Relaxed structures: Fm-3m KBr(110) on Fddd Sc2Te3(001)

3 cells of KBr(110) on 2 of Sc2Te3(001), with [1-1-2] along [100]; the film is strained by +3.1% and +3.0% in the plane and −2.1% along its normal. The learned potential PET-MAD placed the film on the substrate, for up to three pairs of terminations. DFT then relaxed up to 6 Å on each side of the interface, with the rest of the substrate held and the rest of the film rigid, and the same atoms of each slab alone.

The interface (24 Br, 24 K, 32 Sc and 48 Te atoms), relaxed in r2SCAN+rVV10:
128
Lattice="-4.7678 6.7459 0 -9.5447 -6.7459 0 0 0 56" pbc="T T F"
Te -9.681 -1.777 7.397
Te -2.524 -1.777 7.397
Te -11.783 1.778 7.402
Te -4.627 1.778 7.402
Sc -11.927 -3.367 7.947
Sc -4.771 -3.367 7.947
Sc -8.351 -3.371 9.445
Sc -10.735 0.004 9.445
Sc -3.579 0.004 9.445
Sc -5.963 3.374 9.445
Te -13.184 -1.579 9.652
Te -6.028 -1.579 9.652
Te -8.289 1.582 9.652
Te -1.132 1.582 9.652
Te -7.147 -5.038 11.569
Sc -11.928 -3.37 11.639
Sc -4.771 -3.37 11.639
Te -9.549 -1.707 11.569
Te -4.759 1.708 11.569
Te -7.16 5.039 11.569
Te -5.963 -1.687 13.646
Te -8.349 1.687 13.646
Te -1.193 1.687 13.646
Te -3.575 5.059 13.646
Sc -8.351 -3.373 13.675
Sc -5.962 3.373 13.675
Sc -4.772 -3.373 15.694
Te -9.56 -1.661 15.704
Te -2.404 -1.661 15.704
Sc -7.156 0 15.713
Sc 0 0 15.713
Te -11.909 1.661 15.704
Te -4.752 1.661 15.704
Sc -2.384 3.373 15.694
Sc -8.351 -3.373 17.732
Sc -5.962 3.373 17.732
Te -5.965 -1.685 17.761
Te -8.348 1.685 17.761
Te -1.192 1.685 17.761
Te -3.576 5.061 17.761
Te -7.159 -5.058 19.828
Te -9.542 -1.688 19.828
Te -4.771 1.688 19.828
Te -7.154 5.058 19.828
Sc -7.156 0 19.856
Sc 0 0 19.856
Sc -8.351 -3.373 21.875
Te -5.947 -1.711 21.885
Sc -10.734 0 21.894
Sc -3.578 0 21.894
Te -8.366 1.711 21.885
Te -1.21 1.712 21.885
Sc -5.962 3.373 21.875
Te -3.558 5.034 21.885
Te -9.543 -1.686 23.942
Te -2.387 -1.686 23.942
Sc -7.156 0 23.914
Sc 0 0 23.914
Te -11.925 1.686 23.942
Te -4.769 1.686 23.942
Te -13.104 -1.679 25.965
Te -5.962 -1.679 25.98
Sc -10.73 0.002 25.995
Sc -3.582 0.001 25.994
Te -8.345 1.676 25.984
Te -1.213 1.687 25.961
Te -7.228 -4.966 28.002
Sc -4.776 -3.366 28.045
Sc -0.007 0.008 28.017
Te -7.101 4.99 28.026
Sc -11.926 -3.367 28.054
Te -9.561 -1.685 28.116
Sc -7.156 -0.009 28.075
Te -4.766 1.702 28.093
Sc -3.458 -0.024 29.941
Sc -10.894 0.082 29.951
Te -8.49 1.614 30.038
Te -3.628 5.039 30.03
Te -10.691 -5.029 30.057
Te -5.814 -1.618 30.09
Br -11.586 0.511 32.522
Br -3.018 -0.219 32.639
K -7.466 -3.054 32.725
K -7.539 3.219 32.85
K -2.664 3.243 32.76
Br -7.422 0.051 33.259
K -0.254 0.062 34.824
Br -9.873 -3.378 34.981
Br -5.011 3.508 34.978
Br -5.086 -3.292 35.105
K -5.046 0.034 35.16
K -9.819 0.101 35.159
K -7.442 -3.293 37.317
Br -12.211 0.08 37.317
Br -7.44 0.08 37.317
Br -2.67 0.08 37.317
K -7.439 3.453 37.317
K -2.668 3.453 37.317
Br -9.828 -3.293 39.583
Br -5.057 -3.293 39.583
K -9.826 0.08 39.583
K -5.055 0.08 39.583
K -0.284 0.08 39.583
Br -5.054 3.453 39.583
K -7.442 -3.293 41.849
Br -12.211 0.08 41.849
Br -7.44 0.08 41.849
Br -2.67 0.08 41.849
K -7.439 3.453 41.849
K -2.668 3.453 41.849
Br -9.828 -3.293 44.116
Br -5.057 -3.293 44.116
K -9.826 0.08 44.116
K -5.055 0.08 44.116
K -0.284 0.08 44.116
Br -5.054 3.453 44.116
K -7.438 -3.291 46.438
Br -12.213 0.081 46.406
Br -7.442 0.081 46.406
Br -2.671 0.081 46.406
K -7.435 3.455 46.438
K -2.664 3.455 46.438
K -9.829 0.077 48.538
K -5.058 0.077 48.538
K -0.287 0.077 48.538
Br -9.819 -3.295 48.604
Br -5.048 -3.295 48.604
Br -5.045 3.451 48.604

The strained slab of Fm-3m KBr(110) alone (24 Br and 24 K atoms), relaxed in r2SCAN+rVV10:
48
Lattice="-4.7678 6.7459 0 -9.5447 -6.7459 0 0 0 28.8" pbc="T T F"
Br -12.211 0.089 6.504
Br -7.442 0.084 6.506
Br -2.674 0.072 6.503
K -7.449 -3.304 6.567
K -7.453 3.438 6.573
K -2.676 3.441 6.577
Br -9.832 -3.292 8.717
Br -5.062 -3.281 8.722
K -9.826 0.086 8.676
K -5.055 0.079 8.679
K -0.291 0.082 8.668
Br -5.062 3.452 8.72
K -7.446 -3.285 11.011
Br -12.216 0.088 11.011
Br -7.445 0.088 11.011
Br -2.674 0.088 11.011
K -7.443 3.461 11.011
K -2.673 3.461 11.011
Br -9.832 -3.285 13.277
Br -5.061 -3.285 13.277
K -9.83 0.088 13.277
K -5.059 0.088 13.277
K -0.289 0.088 13.277
Br -5.058 3.461 13.277
K -7.446 -3.285 15.543
Br -12.216 0.088 15.543
Br -7.445 0.088 15.543
Br -2.674 0.088 15.543
K -7.443 3.461 15.543
K -2.673 3.461 15.543
Br -9.832 -3.285 17.809
Br -5.061 -3.285 17.809
K -9.83 0.088 17.809
K -5.059 0.088 17.809
K -0.289 0.088 17.809
Br -5.058 3.461 17.809
K -7.442 -3.283 20.132
Br -12.217 0.089 20.1
Br -7.446 0.089 20.1
Br -2.675 0.089 20.1
K -7.439 3.463 20.132
K -2.668 3.463 20.132
K -9.833 0.085 22.232
K -5.062 0.085 22.232
K -0.291 0.085 22.232
Br -9.824 -3.287 22.298
Br -5.053 -3.287 22.298
Br -5.05 3.459 22.298
